Relaxed structures: I41/amd Mo2N(101) on Pnma LaScO3(111)

4 cells of Mo2N(101) on 1 of LaScO3(111), with [010] along [10-1]; the film is strained by +0.7% and −4.8% in the plane and +1.9% along its normal. The learned potential PET-MAD placed the film on the substrate, for up to three pairs of terminations. DFT then relaxed up to 6 Å on each side of the interface, with the rest of the substrate held and the rest of the film rigid, and the same atoms of each slab alone.

The strained slab of I41/amd Mo2N(101) alone (64 Mo and 32 N atoms), relaxed in r2SCAN+rVV10:
96
Lattice="8.1028 0 0 3.971 9.041 0 0 0 28" pbc="T T F"
N 2.03 3.379 6.8
N 6.082 3.379 6.8
N 4.016 7.9 6.8
N 8.067 7.9 6.8
Mo 4.054 3.557 7.016
Mo 8.106 3.557 7.016
Mo 6.04 8.077 7.016
Mo 10.091 8.077 7.016
Mo 2.058 1.635 7.897
Mo 6.109 1.635 7.897
Mo 4.043 6.155 7.897
Mo 8.095 6.155 7.897
Mo 0.041 0.032 8.629
Mo 4.093 0.032 8.629
Mo 2.027 4.553 8.629
Mo 6.078 4.553 8.629
Mo 4.066 2.841 9.447
Mo 8.117 2.841 9.447
Mo 6.051 7.361 9.447
Mo 10.103 7.361 9.447
N 2.041 2.703 9.712
N 6.092 2.703 9.712
N 4.027 7.224 9.712
N 8.078 7.224 9.712
N 4.09 1.013 10.559
N 8.141 1.013 10.559
N 6.075 5.534 10.559
N 10.127 5.534 10.559
Mo 2.064 0.837 10.765
Mo 6.116 0.837 10.765
Mo 4.05 5.357 10.765
Mo 8.101 5.357 10.765
Mo 2.041 3.683 11.63
Mo 6.092 3.683 11.63
Mo 4.026 8.204 11.63
Mo 8.078 8.204 11.63
Mo 4.078 1.767 12.523
Mo 8.13 1.767 12.523
Mo 6.064 6.287 12.523
Mo 10.115 6.287 12.523
Mo 2.069 0.114 13.389
Mo 6.12 0.114 13.389
Mo 4.054 4.634 13.389
Mo 8.106 4.634 13.389
N 2.029 4.49 13.599
N 6.08 4.49 13.599
N 4.014 9.01 13.599
N 8.066 9.01 13.599
N 4.073 2.807 14.391
N 8.124 2.807 14.391
N 6.058 7.328 14.391
N 10.11 7.328 14.391
Mo 2.048 2.667 14.61
Mo 6.1 2.667 14.61
Mo 4.034 7.187 14.61
Mo 8.085 7.187 14.61
Mo 4.095 1.014 15.475
Mo 8.146 1.014 15.475
Mo 6.08 5.535 15.475
Mo 10.132 5.535 15.475
Mo 4.068 3.618 16.377
Mo 8.119 3.618 16.377
Mo 6.054 8.139 16.377
Mo 10.105 8.139 16.377
Mo 2.057 1.941 17.198
Mo 6.109 1.941 17.198
Mo 4.043 6.462 17.198
Mo 8.094 6.462 17.198
N 4.084 1.783 17.428
N 8.136 1.783 17.428
N 6.07 6.303 17.428
N 10.121 6.303 17.428
N 2.079 0.109 18.265
N 6.13 0.109 18.265
N 4.064 4.63 18.265
N 8.116 4.63 18.265
Mo 2.037 4.474 18.499
Mo 6.089 4.474 18.499
Mo 4.023 8.995 18.499
Mo 8.074 8.995 18.499
Mo 4.077 2.737 19.328
Mo 8.128 2.737 19.328
Mo 6.062 7.258 19.328
Mo 10.114 7.258 19.328
Mo 2.064 1.112 20.125
Mo 6.116 1.112 20.125
Mo 4.05 5.633 20.125
Mo 8.101 5.633 20.125
Mo 2.046 3.67 20.944
Mo 6.098 3.67 20.944
Mo 4.032 8.191 20.944
Mo 8.083 8.191 20.944
N 4.073 3.918 21.197
N 8.124 3.918 21.197
N 6.058 8.438 21.197
N 10.11 8.438 21.197
